Relaxed structures from a DFT study of Fe on Ga's site at the threading mixed (a+c) dislocation in GaN (P63mc)

They can include metastable forms and reference structures, such as a clean host or a free molecule. Learned potentials proposed many of the starting structures, and made any amorphous part.

The defect in the dipole's cell (FeGa335N336, net moment 3 μB), relaxed in r2SCAN:
672
Lattice="19.2073 -19.3712 2.4399 18.9034 19.3712 -3.2153 0 0 10.3674" pbc="T T T"
N 16.961 11.988 -1.866
N 21.71 9.22 -1.78
N 20.172 11.986 -1.762
N 23.337 12.002 -1.8
N 15.486 14.83 -1.817
N 18.728 14.766 -1.667
N 21.92 14.767 -1.643
Ga 28.034 7.468 -1.522
Ga 13.684 10.157 -1.536
N 17.447 17.565 -1.462
Ga 15.296 7.287 -1.374
Ga 26.447 10.176 -1.381
N 20.622 17.537 -1.442
Ga 16.895 10.115 -1.271
Ga 15.346 12.941 -1.312
Ga 24.908 7.435 -1.211
Ga 20.113 10.136 -1.151
Ga 23.296 10.166 -1.186
Ga 24.936 12.924 -1.193
Ga 26.614 4.729 -1.144
Ga 18.546 7.351 -1.139
Ga 21.753 7.395 -1.089
Ga 18.574 12.898 -1.132
Ga 21.773 12.912 -1.096
Ga 17.146 15.69 -1.014
Ga 20.332 4.617 -0.911
Ga 23.503 4.661 -0.943
Ga 20.354 15.672 -0.947
Ga 28.604 2.087 -0.817
Ga 35.307 0.957 -0.66
Ga 32.141 1.227 -0.665
Ga 25.45 1.94 -0.698
Ga 19.069 18.445 -0.729
Ga 19.144 1.824 -0.617
Ga 22.301 1.873 -0.628
Ga 27.359 -0.755 -0.356
N 32.599 4.829 -0.402
Ga 21.069 -0.924 -0.284
Ga 24.225 -0.875 -0.308
N 7.071 4.641 -0.275
Ga 12.851 0.537 -0.124
Ga 34.158 3.765 -0.138
N 10.348 4.572 -0.105
Ga 9.878 0.842 0.031
Ga 3.554 0.919 0.043
Ga 6.723 0.914 0.036
N 8.858 7.395 -0.048
Ga 26.288 -3.604 0.057
N 10.527 10.2 0.127
N 31.379 -4.401 0.18
N 29.526 4.845 0.239
N 12.118 7.316 0.234
Ga 16.806 -3.797 0.321
Ga 5.434 3.696 0.263
Ga 8.647 3.664 0.335
Ga 28.067 -6.33 0.403
N 13.718 4.402 0.414
N 27.969 7.494 0.419
N 13.727 10.165 0.437
Ga 29.68 -3.402 0.458
Ga 7.206 6.47 0.463
Ga 11.923 3.574 0.564
Ga 31.188 4.208 0.633
N 15.329 7.275 0.599
N 26.401 10.197 0.563
N 12.21 -4.763 0.723
Ga 10.425 6.411 0.652
N 24.886 7.429 0.736
N 16.918 10.117 0.694
N 15.379 12.957 0.655
Ga 15.408 -6.582 0.832
Ga 31.298 -6.305 0.766
N 26.586 4.705 0.799
N 18.564 7.329 0.824
N 20.113 10.137 0.806
N 23.275 10.174 0.764
N 18.573 12.916 0.828
N 24.892 12.954 0.756
N 10.646 -7.425 0.876
N 17.129 4.501 0.932
Ga 29.594 6.646 0.868
N 21.756 7.38 0.865
Ga 12.084 9.198 0.885
N 21.748 12.933 0.858
N 17.131 15.721 0.948
N 33.486 -1.675 0.954
N 20.362 4.583 1.049
N 23.52 4.631 1.009
Ga 13.672 6.284 1.028
N 20.32 15.705 1.01
N 30.397 -1.41 1.091
N 28.714 2.029 1.144
Ga 28.013 9.296 1.05
Ga 13.701 12.043 1.089
N 7.55 -7.376 1.227
Ga 13.854 -4.056 1.184
Ga 33.107 -3.56 1.218
Ga 15.279 9.167 1.198
N 19.027 18.49 1.226
Ga 12.281 -6.575 1.329
N 9.226 -4.658 1.26
N 35.32 1.009 1.3
N 32.113 1.214 1.297
N 19.176 1.779 1.342
N 22.345 1.838 1.33
N 25.518 1.89 1.262
Ga 26.495 6.548 1.302
Ga 24.875 9.26 1.332
N 16.016 1.633 1.358
Ga 28.178 3.852 1.377
Ga 16.952 6.397 1.409
Ga 18.51 9.198 1.405
Ga 16.936 11.977 1.352
Ga 23.337 12 1.433
Ga 15.448 14.791 1.394
Ga 10.693 -9.227 1.489
N 6.157 -4.6 1.488
Ga 20.188 6.452 1.548
Ga 23.366 6.488 1.514
Ga 21.714 9.231 1.45
Ga 20.156 11.98 1.465
N 11.201 -1.981 1.562
N 24.28 -0.917 1.646
N 27.475 -0.82 1.618
Ga 15.605 3.506 1.592
Ga 18.699 14.745 1.555
Ga 21.898 14.751 1.586
N 8.053 -1.844 1.679
N 14.768 -1.367 1.707
N 17.916 -1.059 1.73
N 21.103 -0.964 1.674
Ga 35.117 -0.883 1.709
Ga 18.811 3.651 1.748
Ga 25.131 3.742 1.674
Ga 9.164 -6.495 1.772
Ga 10.832 -3.818 1.845
N 4.888 -1.827 1.752
Ga 31.997 -0.712 1.805
N 12.835 0.569 1.806
Ga 21.997 3.701 1.769
N 34.104 3.805 1.797
Ga 17.411 17.528 1.761
Ga 20.589 17.513 1.785
N 19.894 -3.749 2.031
N 23.064 -3.707 1.965
N 26.301 -3.669 2.024
N 3.579 0.945 1.999
N 6.748 0.943 1.991
N 9.892 0.884 1.983
Ga 23.991 0.957 2.047
Ga 27.199 1.048 1.974
N 23.059 -14.724 2.123
Ga 7.764 -3.703 2.127
Ga 17.677 0.828 2.11
Ga 20.818 0.911 2.084
Ga 30.459 1.893 2.101
Ga 33.791 1.936 2.089
N 19.886 -14.723 2.183
N 21.637 -6.483 2.203
N 24.837 -6.447 2.202
Ga 4.625 -3.687 2.246
N 5.458 3.721 2.221
N 21.626 -11.978 2.272
N 24.825 -11.965 2.262
N 23.275 -9.217 2.275
N 26.493 -9.192 2.344
N 16.784 -3.881 2.259
Ga 14.657 0.576 2.253
N 8.677 3.7 2.298
N 16.767 -14.664 2.37
N 18.47 -11.97 2.426
N 20.097 -9.244 2.364
N 18.486 -6.534 2.377
N 28.08 -6.402 2.367
Ga 19.573 -1.882 2.448
Ga 22.748 -1.833 2.397
Ga 25.949 -1.774 2.375
Fe 29.103 -1.796 2.374
Ga 12.88 -1.398 2.407
Ga 9.702 -1.001 2.383
Ga 6.513 -0.928 2.446
N 31.04 3.78 2.45
N 7.228 6.489 2.424
Ga 19.587 -18.456 2.508
N 29.672 -3.673 2.462
Ga 16.401 -2.034 2.537
Ga 3.336 -0.923 2.48
N 11.954 3.595 2.521
N 16.946 -9.248 2.615
N 10.46 6.429 2.619
Ga 21.464 -15.686 2.717
N 15.346 -11.917 2.737
N 31.362 -6.324 2.741
Ga 21.517 -4.615 2.703
Ga 24.709 -4.565 2.696
Ga 11.561 1.699 2.717
Ga 2.026 1.844 2.722
Ga 8.378 1.818 2.725
Ga 5.2 1.851 2.707
Ga 18.324 -15.685 2.822
N 15.349 -6.556 2.771
N 29.543 6.55 2.807
Ga 20.059 -12.921 2.936
Ga 23.219 -12.906 2.856
Ga 21.702 -10.149 2.944
Ga 24.879 -10.121 2.927
Ga 23.255 -7.361 2.862
Ga 26.46 -7.322 2.932
Ga 18.405 -4.678 2.864
Ga 27.966 -4.513 2.879
Ga 7.091 4.615 2.946
Ga 32.68 4.662 2.856
N 12.117 9.193 2.858
N 13.793 -9.23 3.004
Ga 20.101 -7.406 2.958
N 13.735 -3.78 3.003
N 13.733 6.294 3.006
N 27.97 9.255 2.991
Ga 18.556 -10.163 3.116
Ga 28.087 -10.114 3.059
Ga 10.354 4.53 3.108
N 13.726 12.052 3.065
Ga 16.936 -12.891 3.165
N 12.207 -11.879 3.189
Ga 16.979 -7.433 3.235
Ga 29.695 -7.28 3.179
N 33.12 -3.549 3.184
N 26.445 6.497 3.246
Ga 8.848 7.38 3.169
N 15.31 9.165 3.17
N 12.219 -6.521 3.269
Ga 15.328 -4.716 3.33
N 28.091 3.747 3.323
N 24.85 9.241 3.279
Ga 10.493 10.193 3.338
N 16.959 11.989 3.318
Ga 15.423 -10.128 3.44
N 10.637 -9.196 3.431
Ga 31.357 -4.437 3.387
N 16.978 6.377 3.375
Ga 12.078 7.296 3.444
N 18.526 9.194 3.366
N 21.71 9.22 3.404
N 20.17 11.987 3.422
N 23.337 12.001 3.384
N 15.477 14.834 3.367
N 15.539 3.518 3.53
Ga 29.666 4.773 3.512
N 20.178 6.428 3.505
N 23.334 6.456 3.464
N 18.724 14.769 3.518
N 21.918 14.767 3.54
Ga 13.848 -12.763 3.582
N 25.062 3.691 3.62
Ga 13.682 10.157 3.649
Ga 13.846 -7.435 3.666
N 9.105 -6.456 3.715
N 35.082 -0.827 3.664
N 32.03 -0.612 3.739
N 18.767 3.62 3.706
N 21.943 3.659 3.722
Ga 13.759 4.417 3.651
Ga 28.033 7.464 3.666
N 20.619 17.538 3.742
N 17.438 17.569 3.721
N 10.738 -3.737 3.781
Ga 15.296 7.287 3.81
Ga 26.447 10.174 3.803
Ga 12.269 -10.089 3.858
N 27.065 0.987 3.927
N 30.265 1.349 3.919
Ga 16.894 10.116 3.912
Ga 15.343 12.942 3.87
Ga 12.355 -4.721 3.968
N 20.752 0.861 4.037
N 23.899 0.901 4.002
N 33.797 2.059 4.039
Ga 26.609 4.725 4.045
Ga 18.546 7.351 4.045
Ga 24.907 7.434 3.974
Ga 20.113 10.136 4.033
Ga 23.297 10.166 3.998
Ga 24.936 12.923 3.991
Ga 10.71 -7.404 4.12
N 7.699 -3.655 4.074
N 17.623 0.787 4.059
Ga 17.083 4.554 4.145
Ga 21.753 7.394 4.095
Ga 18.572 12.899 4.052
Ga 21.772 12.912 4.088
N 4.575 -3.648 4.198
Ga 33.436 -1.762 4.161
N 14.618 0.548 4.186
Ga 23.502 4.657 4.241
Ga 17.141 15.693 4.17
Ga 20.352 15.673 4.237
N 25.807 -1.856 4.324
N 28.891 -1.849 4.295
N 12.826 -1.327 4.343
N 9.644 -0.951 4.343
Ga 20.332 4.616 4.272
N 19.51 -1.939 4.403
N 22.666 -1.891 4.351
N 3.286 -0.881 4.435
N 6.456 -0.882 4.402
Ga 28.564 2.08 4.382
N 19.607 -18.423 4.465
Ga 7.573 -7.374 4.468
Ga 9.254 -4.683 4.504
N 16.394 -2.114 4.488
Ga 35.31 0.957 4.527
Ga 32.181 1.197 4.545
Ga 25.444 1.923 4.482
Ga 19.067 18.448 4.455
Ga 30.256 -0.571 4.556
Ga 15.989 1.71 4.58
Ga 19.142 1.823 4.566
Ga 22.298 1.87 4.555
N 21.479 -15.662 4.671
N 21.458 -4.661 4.657
Ga 6.149 -4.615 4.723
N 24.66 -4.613 4.658
N 11.498 1.78 4.675
N 1.979 1.886 4.677
N 5.157 1.892 4.663
N 8.339 1.866 4.682
N 18.321 -15.654 4.772
N 23.226 -12.891 4.811
N 23.23 -7.382 4.818
N 18.324 -4.74 4.81
N 27.912 -4.576 4.837
Ga 11.148 -2.068 4.795
Ga 27.316 -0.801 4.807
N 32.538 4.76 4.785
N 20.047 -12.906 4.887
N 21.685 -10.15 4.896
N 24.882 -10.121 4.885
N 20.053 -7.43 4.906
N 26.455 -7.346 4.899
Ga 8.021 -1.879 4.905
Ga 14.739 -1.284 4.944
Ga 21.063 -0.926 4.899
Ga 24.217 -0.886 4.869
N 7.071 4.642 4.909
N 28.11 -10.113 5.025
Ga 4.858 -1.85 4.98
Ga 17.89 -0.997 4.951
Ga 34.144 3.755 5.048
N 16.893 -12.885 5.109
N 18.516 -10.17 5.062
Ga 12.85 0.538 5.06
N 10.348 4.574 5.079
N 8.858 7.398 5.136
Ga 18.062 -17.52 5.223
N 16.907 -7.472 5.179
N 29.719 -7.29 5.156
Ga 23.026 -3.675 5.192
Ga 9.877 0.842 5.215
Ga 3.554 0.92 5.227
Ga 6.723 0.914 5.22
N 15.21 -4.81 5.268
N 31.362 -4.412 5.346
Ga 19.875 -3.71 5.264
Ga 26.229 -3.627 5.251
N 10.526 10.208 5.309
Ga 19.935 -14.762 5.417
Ga 23.093 -14.752 5.351
N 15.357 -10.167 5.382
Ga 21.633 -6.46 5.435
Ga 24.812 -6.426 5.426
Ga 5.434 3.697 5.447
N 29.553 4.799 5.442
N 12.117 7.32 5.418
N 13.752 -12.866 5.522
Ga 21.654 -11.992 5.505
Ga 24.834 -11.976 5.488
Ga 23.279 -9.212 5.504
Ga 16.802 -3.799 5.505
Ga 29.51 -3.619 5.459
Ga 8.647 3.665 5.519
Ga 16.828 -14.738 5.605
Ga 20.12 -9.241 5.6
Ga 26.476 -9.191 5.567
N 13.771 -7.476 5.606
Ga 18.503 -6.51 5.619
Ga 28.025 -6.387 5.606
N 13.717 4.403 5.597
Ga 7.206 6.471 5.647
N 27.978 7.479 5.603
N 13.723 10.174 5.62
Ga 18.514 -11.999 5.664
Ga 11.923 3.575 5.747
N 26.404 10.191 5.747
N 12.205 -10.133 5.798
Ga 10.424 6.413 5.836
N 15.327 7.279 5.783
N 15.377 12.961 5.837
Ga 16.986 -9.27 5.859
Ga 31.292 -6.304 5.948
N 12.209 -4.765 5.907
Ga 31.177 4.052 5.905
N 24.887 7.427 5.919
N 16.916 10.12 5.877
N 23.276 10.174 5.948
N 24.893 12.952 5.94
Ga 15.396 -11.981 5.985
Ga 15.405 -6.585 6.017
N 26.588 4.701 5.986
N 18.563 7.331 6.008
N 21.755 7.381 6.049
N 20.113 10.138 5.99
N 18.572 12.916 6.011
N 21.748 12.932 6.042
N 10.646 -7.429 6.06
N 33.462 -1.677 6.125
N 17.127 4.502 6.116
Ga 29.603 6.614 6.053
Ga 12.082 9.203 6.07
N 17.129 15.723 6.131
Ga 13.847 -9.265 6.249
N 20.359 4.584 6.232
N 23.514 4.634 6.191
Ga 13.671 6.286 6.212
Ga 28.017 9.284 6.233
N 20.32 15.705 6.193
N 28.629 2.017 6.319
Ga 13.698 12.053 6.274
Ga 12.272 -11.926 6.433
N 7.55 -7.378 6.411
N 9.226 -4.659 6.444
Ga 13.853 -4.058 6.369
Ga 33.092 -3.567 6.401
N 25.479 1.895 6.439
Ga 15.277 9.171 6.381
N 19.032 18.491 6.409
Ga 12.28 -6.577 6.513
N 30.272 -0.547 6.489
N 35.322 1.027 6.49
N 32.199 1.342 6.468
N 16.013 1.634 6.542
N 19.169 1.78 6.525
N 22.329 1.84 6.512
Ga 26.497 6.544 6.486
Ga 24.876 9.259 6.516
Ga 16.934 11.979 6.536
Ga 28.181 3.842 6.578
Ga 16.95 6.398 6.592
Ga 18.509 9.2 6.588
Ga 21.713 9.232 6.634
Ga 20.155 11.98 6.648
Ga 23.338 11.999 6.617
Ga 15.446 14.793 6.579
Ga 10.694 -9.231 6.674
N 6.157 -4.6 6.672
N 11.2 -1.981 6.746
N 27.327 -0.812 6.733
Ga 20.186 6.454 6.732
Ga 23.365 6.489 6.697
Ga 18.698 14.745 6.739
N 24.243 -0.915 6.826
Ga 15.604 3.507 6.776
Ga 21.898 14.751 6.769
N 4.887 -1.827 6.936
N 8.053 -1.845 6.862
N 14.766 -1.369 6.891
N 17.91 -1.06 6.914
N 21.088 -0.964 6.856
Ga 35.116 -0.869 6.892
Ga 18.809 3.652 6.932
Ga 25.124 3.748 6.857
Ga 17.417 17.529 6.946
Ga 9.164 -6.497 6.956
Ga 10.832 -3.819 7.029
Ga 32.089 -0.615 6.98
N 12.833 0.569 6.99
Ga 21.992 3.704 6.952
N 34.128 3.857 6.984
Ga 20.592 17.513 6.969
Ga 30.311 1.397 7.144
N 18.018 -17.466 7.178
N 19.889 -3.751 7.216
N 23.054 -3.708 7.151
N 26.276 -3.65 7.216
N 3.58 0.945 7.182
N 6.748 0.943 7.175
N 9.892 0.884 7.167
Ga 23.964 0.959 7.232
Ga 27.127 1.054 7.159
N 23.057 -14.723 7.307
Ga 7.764 -3.704 7.311
Ga 17.673 0.828 7.294
Ga 20.808 0.912 7.269
Ga 33.811 2.003 7.298
N 19.882 -14.725 7.367
N 24.825 -11.963 7.447
N 21.634 -6.485 7.387
N 24.833 -6.446 7.384
N 16.781 -3.884 7.443
Ga 4.624 -3.687 7.43
N 29.557 -3.556 7.388
Ga 28.99 -1.642 7.417
Ga 14.656 0.576 7.437
N 5.46 3.722 7.405
N 16.753 -14.673 7.55
N 21.623 -11.979 7.456
N 20.093 -9.248 7.548
N 23.274 -9.218 7.459
N 26.493 -9.185 7.531
N 8.677 3.7 7.482
N 18.463 -11.975 7.609
N 18.481 -6.539 7.562
N 28.073 -6.372 7.573
Ga 19.564 -1.884 7.633
Ga 22.726 -1.835 7.582
Ga 25.887 -1.77 7.584
Ga 12.879 -1.397 7.59
Ga 9.702 -1.001 7.567
Ga 6.513 -0.928 7.63
N 7.23 6.491 7.608
Ga 19.588 -18.456 7.692
Ga 16.397 -2.036 7.721
Ga 3.335 -0.922 7.663
N 11.954 3.595 7.705
N 31.07 3.793 7.726
N 16.937 -9.258 7.8
N 10.46 6.43 7.803
Ga 21.462 -15.685 7.901
N 15.325 -11.942 7.924
N 31.346 -6.292 7.926
Ga 21.512 -4.618 7.889
Ga 24.704 -4.567 7.884
Ga 11.56 1.699 7.9
Ga 2.028 1.846 7.906
Ga 8.378 1.819 7.909
Ga 5.201 1.852 7.891
Ga 18.318 -15.685 8.005
Ga 23.219 -12.905 8.04
Ga 23.253 -7.361 8.047
N 15.346 -6.56 7.955
Ga 18.401 -4.682 8.049
Ga 32.678 4.711 8.031
N 29.542 6.566 7.989
N 12.119 9.194 8.042
Ga 20.056 -12.922 8.12
Ga 21.701 -10.15 8.128
Ga 24.88 -10.117 8.112
Ga 20.098 -7.409 8.142
Ga 26.459 -7.309 8.124
Ga 27.996 -4.452 8.073
Ga 7.092 4.616 8.13
Ga 28.087 -10.109 8.243
N 13.788 -9.238 8.188
N 13.734 -3.783 8.188
N 13.733 6.295 8.19
N 27.969 9.26 8.174
N 13.732 12.053 8.245
Ga 16.928 -12.898 8.348
Ga 18.553 -10.167 8.299
Ga 10.354 4.532 8.291
N 12.2 -11.892 8.37
Ga 16.975 -7.44 8.419
Ga 29.688 -7.27 8.364
N 33.111 -3.542 8.367
N 26.446 6.501 8.429
Ga 8.849 7.384 8.352
N 15.311 9.165 8.353
N 12.218 -6.525 8.453
Ga 15.326 -4.721 8.515
N 28.096 3.755 8.514
N 18.526 9.193 8.55
N 24.85 9.242 8.463
Ga 10.495 10.198 8.522
Ga 15.413 -10.145 8.623
N 10.638 -9.202 8.615
Ga 31.347 -4.412 8.57
N 16.978 6.377 8.558
N 23.334 6.459 8.647
Ga 12.078 7.296 8.627
N 15.539 3.518 8.714
Ga 29.683 4.772 8.662
N 20.179 6.429 8.689
Ga 13.821 -12.812 8.759
Ga 13.844 -7.441 8.85
N 35.096 -0.824 8.844
N 25.061 3.702 8.802
Ga 13.76 4.418 8.835
N 9.106 -6.458 8.899
N 32.082 -0.588 8.903
N 18.767 3.621 8.89
N 21.944 3.662 8.906
Ga 12.267 -10.102 9.043
N 10.738 -3.738 8.964
N 27.066 1.029 9.118
N 30.268 1.31 9.089
Ga 12.354 -4.723 9.152
N 17.625 0.788 9.243
N 20.755 0.864 9.222
N 23.904 0.911 9.189
Ga 10.71 -7.409 9.304
N 7.699 -3.656 9.257
N 28.837 -1.66 9.287
N 33.792 2.075 9.255
Ga 17.084 4.554 9.329
N 4.576 -3.649 9.382
Ga 33.452 -1.749 9.364
N 14.619 0.548 9.37
N 22.675 -1.884 9.537
N 25.83 -1.819 9.542
N 12.827 -1.328 9.527
N 9.645 -0.952 9.526
N 19.61 -18.421 9.649
N 19.515 -1.937 9.588
N 3.288 -0.881 9.618
N 6.457 -0.882 9.586
Ga 7.575 -7.377 9.651
Ga 9.254 -4.685 9.687
N 16.397 -2.112 9.672
Ga 30.297 -0.622 9.709
N 21.472 -4.655 9.842
N 24.695 -4.596 9.845
Ga 15.99 1.71 9.764
N 5.157 1.891 9.847
N 21.483 -15.66 9.854
Ga 6.149 -4.616 9.907
N 11.499 1.779 9.859
N 1.979 1.887 9.861
N 8.339 1.865 9.866
N 18.329 -15.647 9.955
N 23.231 -12.887 9.995
N 23.242 -7.373 10.003
N 18.331 -4.736 9.994
Ga 11.149 -2.069 9.978
N 20.053 -12.902 10.07
N 21.691 -10.145 10.08
N 24.892 -10.11 10.07
N 20.06 -7.424 10.09
N 26.48 -7.313 10.086
N 28.049 -4.463 10.058
Ga 8.022 -1.879 10.089
Ga 14.74 -1.283 10.128
Ga 17.893 -0.996 10.135
N 18.523 -10.161 10.245
N 28.113 -10.108 10.208
Ga 4.859 -1.85 10.164
N 16.907 -12.866 10.291
N 29.734 -7.287 10.335
Ga 18.068 -17.514 10.406
N 16.912 -7.464 10.361
Ga 19.883 -3.708 10.447
Ga 23.045 -3.669 10.374
Ga 23.097 -14.749 10.535
N 15.214 -4.807 10.452
Ga 19.942 -14.758 10.6
N 15.365 -10.15 10.563
Ga 21.641 -6.455 10.619
Ga 24.827 -6.412 10.611
N 13.767 -12.823 10.697
Ga 21.66 -11.987 10.688
Ga 24.839 -11.969 10.671
Ga 23.286 -9.205 10.688
Ga 26.488 -9.171 10.749
Ga 16.846 -14.714 10.792
Ga 18.525 -11.988 10.848
Ga 20.127 -9.235 10.783
N 13.773 -7.47 10.79
Ga 18.509 -6.505 10.802
N 12.207 -10.123 10.983
Ga 16.993 -9.26 11.04
Ga 15.406 -11.961 11.161
Ga 13.85 -9.26 11.431
Ga 12.274 -11.918 11.612
N 18.018 -17.463 12.362
